Relaxed structures from a DFT study of F on O's site next to Mg on Ga's site in Ga2O3 (C2/m)

They can include metastable forms and reference structures, such as a clean host or a free molecule. Learned potentials proposed many of the starting structures, and made any amorphous part.

A periodic cell (FGa67MgO101, charge +1, net moment 1 μB), relaxed in HSEsol:
170
Lattice="-3.3306 -4.5281 -11.1936 -1.3762 -12.0749 5.5968 -10.7897 6.0374 -5.5968" pbc="T T T"
Ga -13.429 1.503 -15.14
O -12.953 -4.53 -13.376
O -12.952 -1.509 -13.379
O -12.952 1.51 -13.384
Ga -10.105 -3.022 -12.832
Ga -10.102 0.001 -12.848
O -9.12 -4.536 -12.53
O -9.123 -1.51 -12.543
Ga -13.315 -6.032 -12.224
Ga -13.3 -3.017 -12.232
Ga -13.295 0.003 -12.234
O -11.431 -6.041 -11.538
O -5.355 -4.537 -11.548
O -11.433 -3.025 -11.539
O -11.423 0.001 -11.549
O -7.381 -6.051 -10.862
O -13.491 -7.55 -10.84
O -13.484 -4.532 -10.84
O -7.397 -3.034 -10.827
O -13.469 -1.508 -10.842
Ga -11.626 -10.578 -10.168
Ga -11.645 -7.552 -10.154
Ga -5.512 -6.048 -10.152
Ga -11.626 -4.521 -10.153
Ga -5.524 -3.033 -10.151
Ga -11.601 -1.51 -10.151
Ga -11.602 1.509 -10.153
O -9.725 -7.556 -9.807
O -3.628 -6.046 -9.821
O -9.717 -4.518 -9.799
O -9.707 -1.522 -9.811
O -9.708 1.502 -9.84
Ga -8.761 -9.082 -9.713
Ga -8.777 -6.034 -9.713
Ga -8.708 -3.017 -9.516
Ga -8.741 -0.007 -9.52
O -11.95 -12.079 -9.008
O -11.967 -9.071 -9.024
O -5.908 -7.556 -8.984
O -11.961 -6.033 -9.016
O -5.889 -4.547 -9.004
O -11.956 -3.019 -9.001
O -5.871 -1.528 -8.992
O -11.943 -0.002 -9.003
O -11.933 3.024 -9.006
O -8.309 -9.108 -7.869
F -8.257 -6.019 -7.897
O -8.274 -12.086 -7.758
O -8.253 0.009 -7.772
O -8.274 -3.024 -7.746
Ga -11.513 -9.049 -7.259
Ga -11.498 -6.055 -7.255
Ga -5.397 -4.524 -7.25
Ga -5.416 -13.584 -7.241
Ga -5.389 -10.569 -7.246
Ga -5.374 -7.545 -7.226
Ga -11.489 -3.024 -7.243
Ga -5.401 -1.511 -7.233
Ga -11.486 -0.004 -7.24
Ga -11.474 3.017 -7.244
O -4.419 -12.079 -6.966
O -10.482 -10.548 -6.991
O -4.401 -9.063 -6.967
O -10.514 -7.56 -7.034
O -4.402 -6.027 -6.967
O -10.487 -4.543 -6.983
O -4.414 -3.02 -6.955
O -10.499 1.505 -6.952
O -10.497 4.53 -6.959
O -10.503 -1.514 -6.946
Ga -8.606 -13.612 -6.625
Ga -2.516 -3.02 -6.636
Ga -8.607 -1.478 -6.619
Ga -8.603 1.521 -6.624
Ga -8.632 -10.653 -6.52
Mg -8.644 -7.538 -6.501
Ga -8.659 -4.416 -6.484
O -6.74 -10.559 -5.977
O -6.704 -7.546 -5.953
O -12.81 -6.033 -5.952
O -6.752 -4.53 -5.982
O -6.737 -13.59 -5.94
O -12.813 -9.06 -5.949
O -6.732 -1.511 -5.941
O -6.726 1.511 -5.948
O -8.773 -12.11 -5.206
O -8.767 -9.142 -5.227
O -8.774 -5.94 -5.248
O -2.677 -4.53 -5.247
O -8.783 -2.967 -5.193
O -2.676 -1.509 -5.248
O -8.768 0.009 -5.232
O -8.766 3.018 -5.239
Ga -6.892 -9.054 -4.57
Ga -12.964 -7.544 -4.563
Ga -6.886 -6.04 -4.581
Ga -6.89 0.01 -4.553
Ga -6.891 3.017 -4.559
Ga -6.889 -12.095 -4.532
Ga -6.878 -2.998 -4.543
O -11.053 -7.541 -4.264
O -5.009 -15.105 -4.229
O -5 -12.083 -4.241
O -4.999 -9.06 -4.239
O -4.996 -6.04 -4.24
O -11.089 -4.507 -4.242
O -4.99 -3.018 -4.237
O -11.108 -1.483 -4.216
O -4.996 -0.001 -4.23
O -11.087 1.517 -4.221
Ga -4.012 -7.552 -3.958
Ga -4.009 -4.534 -3.967
Ga -4.003 -1.507 -3.964
Ga -4.025 -13.595 -3.944
Ga -4.02 -10.57 -3.946
Ga -10.095 -9.066 -3.946
Ga -10.099 -6.014 -3.949
Ga -10.134 -2.991 -3.914
Ga -10.094 0.011 -3.94
Ga -10.085 3.019 -3.944
O -7.219 -10.573 -3.412
O -7.261 -7.54 -3.423
O -7.221 -4.519 -3.427
O -7.233 -1.499 -3.403
O -7.233 1.511 -3.4
O -3.544 -13.588 -2.19
O -3.554 -10.569 -2.187
O -9.638 -9.056 -2.186
O -3.551 -7.554 -2.194
O -9.635 -6.028 -2.191
O -3.537 -4.536 -2.209
O -9.63 -3.012 -2.174
O -3.54 -1.51 -2.203
O -3.546 1.503 -2.19
Ga -6.784 -7.541 -1.66
Ga -6.787 -4.524 -1.665
Ga -6.774 -10.564 -1.647
Ga -6.783 -1.51 -1.649
O -5.792 -12.077 -1.359
O -5.797 -9.048 -1.366
O -5.795 -6.03 -1.364
O -11.882 -4.524 -1.365
O -5.791 -3.019 -1.342
Ga -3.89 -6.049 -1.066
Ga -3.874 -3.025 -1.087
Ga -3.884 -0.002 -1.057
Ga -3.894 -12.078 -1.039
Ga -3.902 -9.06 -1.04
Ga -9.98 -7.544 -1.046
Ga -9.989 -4.528 -1.037
O -2.026 -9.054 -0.355
O -8.111 -7.545 -0.362
O -2.028 -6.034 -0.35
O -8.104 -4.525 -0.358
O -2.019 -3.02 -0.352
O -10.157 -6.041 0.347
O -4.05 -4.522 0.313
O -4.063 -10.564 0.354
O -4.069 -7.539 0.358
Ga -2.196 -10.559 1.038
Ga -2.208 -7.537 1.039
Ga -2.18 -4.522 1.035
O -6.373 -9.058 1.369
O -6.393 -6.063 1.354
Ga -5.389 -10.567 1.644
Ga -5.383 -7.559 1.669
O -2.523 -12.075 2.184
O -2.548 -9.047 2.19
O -2.586 -6.01 2.198
Ga -2.071 -12.075 3.948

A periodic cell (FGa67MgO101), relaxed in HSEsol:
170
Lattice="-3.3306 -4.5281 -11.1936 -1.3762 -12.0749 5.5968 -10.7897 6.0374 -5.5968" pbc="T T T"
Ga -13.413 1.51 -15.141
O -12.959 -4.531 -13.38
O -12.96 -1.512 -13.38
O -12.957 1.509 -13.38
Ga -10.11 -3.022 -12.835
Ga -10.11 0.002 -12.844
O -9.124 -4.534 -12.535
O -9.13 -1.512 -12.549
Ga -13.319 -6.035 -12.223
Ga -13.315 -3.019 -12.233
Ga -13.307 -0.001 -12.231
O -5.35 -4.532 -11.55
O -11.431 -6.038 -11.543
O -11.44 -3.026 -11.544
O -11.436 -0.008 -11.547
O -7.38 -6.039 -10.859
O -13.482 -7.548 -10.839
O -13.489 -4.53 -10.84
O -7.397 -3.032 -10.829
O -13.478 -1.513 -10.84
Ga -11.6 -10.573 -10.162
Ga -11.622 -7.559 -10.15
Ga -5.501 -6.039 -10.154
Ga -11.628 -4.522 -10.157
Ga -5.518 -3.021 -10.157
Ga -11.603 -1.508 -10.156
Ga -11.601 1.51 -10.156
O -9.712 -7.574 -9.812
O -3.613 -6.035 -9.83
O -9.719 -4.52 -9.807
O -9.705 -1.518 -9.817
O -9.716 1.501 -9.821
Ga -8.787 -6.046 -9.72
Ga -8.721 -0.002 -9.551
Ga -8.701 -9.089 -9.526
Ga -8.71 -3.018 -9.522
O -11.954 -12.079 -9.008
O -11.967 -9.071 -9.018
O -5.869 -7.533 -8.997
O -11.961 -6.031 -9.02
O -5.875 -4.535 -9.007
O -11.954 -3.017 -9.006
O -5.869 -1.517 -9.002
O -11.953 -0.002 -9.006
O -11.943 3.022 -9.005
F -8.249 -6.005 -7.908
O -8.26 -12.093 -7.782
O -8.203 -9.123 -7.809
O -8.278 -3.029 -7.752
O -8.256 0.006 -7.786
Ga -11.487 -9.049 -7.255
Ga -11.507 -6.049 -7.254
Ga -5.39 -4.523 -7.251
Ga -5.408 -13.585 -7.242
Ga -5.413 -10.567 -7.248
Ga -5.399 -7.551 -7.227
Ga -11.486 -3.021 -7.248
Ga -5.399 -1.508 -7.244
Ga -11.49 -0.002 -7.246
Ga -11.479 3.017 -7.245
O -4.419 -12.077 -6.965
O -10.506 -10.566 -6.964
O -4.414 -9.064 -6.969
O -10.536 -7.538 -7.006
O -4.409 -6.032 -6.966
O -10.489 -4.539 -6.988
O -4.41 -3.016 -6.957
O -10.501 -1.511 -6.956
O -10.502 1.505 -6.955
O -10.496 4.527 -6.958
Ga -8.61 -13.583 -6.625
Ga -8.599 -10.558 -6.643
Mg -8.624 -7.609 -6.578
Ga -2.511 -3.019 -6.633
Ga -8.605 -1.48 -6.631
Ga -8.605 1.516 -6.633
Ga -8.656 -4.433 -6.492
O -6.747 -4.523 -5.984
O -6.73 -1.51 -5.95
O -6.731 -13.599 -5.947
O -6.718 -10.589 -5.943
O -12.813 -9.06 -5.948
O -6.69 -7.525 -5.924
O -12.819 -6.025 -5.947
O -6.728 1.507 -5.948
O -8.768 -5.956 -5.267
O -8.769 -12.096 -5.24
O -8.758 -9.136 -5.203
O -2.682 -4.528 -5.243
O -8.777 -2.977 -5.201
O -2.677 -1.507 -5.243
O -8.77 0.006 -5.239
O -8.767 3.016 -5.239
Ga -6.898 -12.074 -4.557
Ga -6.905 -9.054 -4.566
Ga -12.962 -7.549 -4.563
Ga -6.889 -6.05 -4.583
Ga -6.891 0.009 -4.561
Ga -6.898 3.018 -4.558
Ga -6.875 -3.007 -4.548
O -4.998 -15.101 -4.229
O -5 -12.085 -4.23
O -5.004 -9.057 -4.227
O -11.062 -7.548 -4.244
O -4.993 -6.032 -4.232
O -11.08 -4.521 -4.246
O -4.987 -3.016 -4.238
O -11.088 -1.499 -4.235
O -4.997 0 -4.226
O -11.085 1.516 -4.233
Ga -4.019 -7.548 -3.951
Ga -10.085 -6.03 -3.965
Ga -4.007 -4.53 -3.952
Ga -4.002 -1.505 -3.955
Ga -4.015 -13.589 -3.944
Ga -4.029 -10.568 -3.946
Ga -10.089 -9.071 -3.948
Ga -10.122 -3.006 -3.919
Ga -10.101 0.008 -3.945
Ga -10.092 3.019 -3.946
O -7.222 -10.574 -3.399
O -7.263 -7.539 -3.41
O -7.217 -4.522 -3.422
O -7.235 -1.501 -3.412
O -7.239 1.507 -3.404
O -3.544 -13.583 -2.185
O -3.555 -10.566 -2.186
O -9.64 -9.058 -2.182
O -3.552 -7.547 -2.189
O -9.635 -6.032 -2.199
O -3.543 -4.53 -2.193
O -9.629 -3.014 -2.176
O -3.546 -1.51 -2.193
O -3.553 1.511 -2.186
Ga -6.782 -7.543 -1.656
Ga -6.774 -4.525 -1.653
Ga -6.787 -1.508 -1.657
Ga -6.773 -10.564 -1.643
O -5.795 -9.05 -1.358
O -5.791 -6.035 -1.37
O -11.874 -4.526 -1.365
O -5.791 -3.011 -1.352
O -5.792 -12.077 -1.349
Ga -3.884 -3.028 -1.055
Ga -3.885 0.005 -1.053
Ga -3.897 -12.074 -1.034
Ga -3.899 -9.054 -1.039
Ga -9.976 -7.544 -1.047
Ga -3.897 -6.039 -1.038
Ga -9.979 -4.531 -1.039
O -2.021 -9.058 -0.359
O -8.11 -7.548 -0.361
O -2.027 -6.037 -0.357
O -8.106 -4.525 -0.363
O -2.019 -3.014 -0.353
O -10.144 -6.039 0.345
O -4.061 -4.522 0.347
O -4.065 -10.561 0.358
O -4.063 -7.548 0.357
Ga -2.191 -10.565 1.037
Ga -2.193 -7.544 1.035
Ga -2.195 -4.523 1.046
O -6.38 -6.05 1.341
O -6.38 -9.059 1.363
Ga -5.391 -10.562 1.649
Ga -5.392 -7.551 1.653
O -2.526 -12.077 2.187
O -2.529 -9.057 2.186
O -2.526 -6.039 2.181
Ga -2.064 -12.076 3.947
